Relaxed structures: F-43m CdS(100) on Fm-3m CaS(100)

2 cells of CdS(100) on 2 of CaS(100), with [001] along [001]; the film is strained by −3.0% and −3.0% in the plane and +4.6% along its normal. The learned potential PET-MAD placed the film on the substrate, for up to three pairs of terminations. DFT then relaxed up to 6 Å on each side of the interface, with the rest of the substrate held and the rest of the film rigid, and the same atoms of each slab alone.

The interface (14 Ca, 16 Cd and 30 S atoms), relaxed in r2SCAN+rVV10:
60
Lattice="4.0193 4.0193 0 -4.0193 4.0193 0 0 0 56" pbc="T T F"
S -2.006 2.008 7.175
S -2.006 6.027 7.175
Ca -4.016 4.017 7.257
Ca 0.003 4.017 7.257
Ca -2.007 2.009 10.015
S -4.019 4.019 10.05
S 0 4.019 10.05
Ca -2.007 6.028 10.015
Ca 0 0 12.873
S -2.01 2.01 12.873
S 2.01 2.01 12.873
Ca 0 4.019 12.873
S 0 0 15.715
Ca -2.01 2.01 15.715
Ca 2.01 2.01 15.715
S 0 4.019 15.715
Ca 0 0 18.557
S -2.01 2.01 18.557
S 2.01 2.01 18.557
Ca 0 4.019 18.557
Ca 2.01 2.044 21.377
S -3.985 4.018 21.39
S -0.035 4.018 21.39
Ca 2.01 5.993 21.407
Ca -3.892 4.012 24.205
Ca -0.128 4.012 24.206
S 2.009 5.903 24.22
S 2.01 2.097 24.257
Cd 2.01 3.512 26.522
S -3.727 3.849 27.123
S -0.292 3.849 27.123
Cd -0.037 1.817 28.649
Cd 0.039 5.836 28.649
S -2.009 5.882 30.165
S 2.01 5.86 30.203
Cd -2.009 3.861 31.706
Cd 2.011 3.861 31.706
S 0.001 3.861 33.238
S 0.001 7.88 33.238
Cd 0.001 1.851 34.772
Cd 0.001 5.871 34.772
S -2.009 5.871 36.304
S 2.011 5.871 36.304
Cd -2.009 3.861 37.837
Cd 2.011 3.861 37.837
S 0.001 3.861 39.37
S 0.001 7.88 39.37
Cd 0.001 1.851 40.903
Cd 0.001 5.871 40.903
S -2.009 5.871 42.436
S 2.011 5.871 42.436
Cd -2.009 3.861 43.969
Cd 2.011 3.861 43.969
S -0.011 3.869 45.489
S 0.012 7.886 45.488
Cd -0.004 1.858 47.031
Cd 0.004 5.877 47.036
S 2.007 2.173 48.586
S 2.011 5.58 48.596
Cd -2.011 3.877 48.84

The strained slab of F-43m CdS(100) alone (16 Cd and 16 S atoms), relaxed in r2SCAN+rVV10:
32
Lattice="4.0193 4.0193 0 -4.0193 4.0193 0 0 0 35.84" pbc="T T F"
Cd 2.012 3.854 6.915
S -3.71 3.859 7.165
S -0.302 3.862 7.17
Cd 0.002 1.848 8.725
Cd 0.002 5.871 8.729
S -2.009 5.884 10.271
S 2.011 5.86 10.272
Cd -2.008 3.862 11.79
Cd 2.011 3.862 11.79
S 0.001 3.862 13.323
S 0.001 7.881 13.323
Cd 0.001 1.853 14.856
Cd 0.001 5.872 14.856
S -2.009 5.872 16.389
S 2.011 5.872 16.389
Cd -2.008 3.862 17.922
Cd 2.011 3.862 17.922
S 0.001 3.862 19.455
S 0.001 7.881 19.455
Cd 0.001 1.853 20.988
Cd 0.001 5.872 20.988
S -2.009 5.872 22.521
S 2.011 5.872 22.521
Cd -2.008 3.862 24.054
Cd 2.011 3.862 24.054
S -0.011 3.871 25.573
S 0.013 7.888 25.573
Cd -0.004 1.86 27.115
Cd 0.004 5.879 27.12
S 2.007 2.175 28.67
S 2.011 5.581 28.68
Cd -2.011 3.879 28.925

The interface (14 Ca, 16 Cd and 30 S atoms), relaxed in r2SCAN+rVV10:
60
Lattice="4.0193 4.0193 0 -4.0193 4.0193 0 0 0 60.48" pbc="T T F"
S -2.006 2.008 7.921
S -2.006 6.027 7.921
Ca -4.016 4.017 8.002
Ca 0.003 4.017 8.002
Ca -2.007 2.009 10.761
S -4.019 4.019 10.795
S 0 4.019 10.795
Ca -2.007 6.028 10.761
Ca 0 0 13.618
S -2.01 2.01 13.618
S 2.01 2.01 13.618
Ca 0 4.019 13.618
S 0 0 16.46
Ca -2.01 2.01 16.46
Ca 2.01 2.01 16.46
S 0 4.019 16.46
Ca 0 0 19.302
S -2.01 2.01 19.302
S 2.01 2.01 19.302
Ca 0 4.019 19.302
S -4.013 4.019 22.146
S -0.002 4.019 22.132
Ca 2.011 2.013 22.16
Ca 2.011 6.025 22.16
Ca -0.008 4.018 24.889
S 2.016 2.025 25.021
Ca -4.017 4.018 24.985
S 2.017 6.011 25.02
S -3.178 4.012 27.8
Cd -0.079 1.598 29.329
Cd -0.079 6.423 29.325
S -1.991 6.045 30.842
S 2.026 5.992 30.842
Cd -1.853 4.009 32.354
Cd 2.141 4.009 32.399
S -3.885 4.009 33.903
S 0.135 4.009 33.903
Cd 0.135 1.999 35.436
Cd 0.135 6.019 35.436
S -1.875 1.999 36.969
S -1.875 6.019 36.969
Cd -1.875 4.009 38.502
Cd 2.144 4.009 38.502
S -3.885 4.009 40.035
S 0.135 4.009 40.035
Cd 0.135 1.999 41.568
Cd 0.135 6.019 41.568
S -1.875 1.999 43.101
S -1.875 6.019 43.101
Cd -1.875 4.009 44.634
Cd 2.144 4.009 44.634
S -3.885 4.009 46.167
S 0.135 4.009 46.167
Cd 0.14 1.981 47.696
Cd 0.134 6.034 47.696
S -1.872 2.005 49.228
S -1.875 6.023 49.235
Cd -1.452 4.008 50.722
Cd 1.715 4.017 50.716
S 0.132 4.022 52.493

The strained slab of F-43m CdS(100) alone (16 Cd and 16 S atoms), relaxed in r2SCAN+rVV10:
32
Lattice="4.0193 4.0193 0 -4.0193 4.0193 0 0 0 38.4" pbc="T T F"
S 3.877 3.998 6.759
Cd 0.222 1.568 8.495
Cd 0.215 6.445 8.509
S -1.827 2.005 9.989
S -1.837 6.007 9.995
Cd -1.879 4.003 11.532
Cd 2.109 4.008 11.518
S -3.898 4.007 13.052
S 0.121 4.007 13.052
Cd 0.121 1.997 14.585
Cd 0.121 6.017 14.585
S -1.889 1.997 16.118
S -1.889 6.017 16.118
Cd -1.889 4.007 17.651
Cd 2.131 4.007 17.651
S -3.898 4.007 19.184
S 0.121 4.007 19.184
Cd 0.121 1.997 20.717
Cd 0.121 6.017 20.717
S -1.889 1.997 22.25
S -1.889 6.017 22.25
Cd -1.889 4.007 23.783
Cd 2.131 4.007 23.783
S -3.898 4.007 25.316
S 0.121 4.007 25.316
Cd 0.126 1.979 26.844
Cd 0.121 6.032 26.844
S -1.886 2.003 28.377
S -1.889 6.021 28.383
Cd -1.465 4.006 29.87
Cd 1.702 4.015 29.864
S 0.119 4.02 31.641
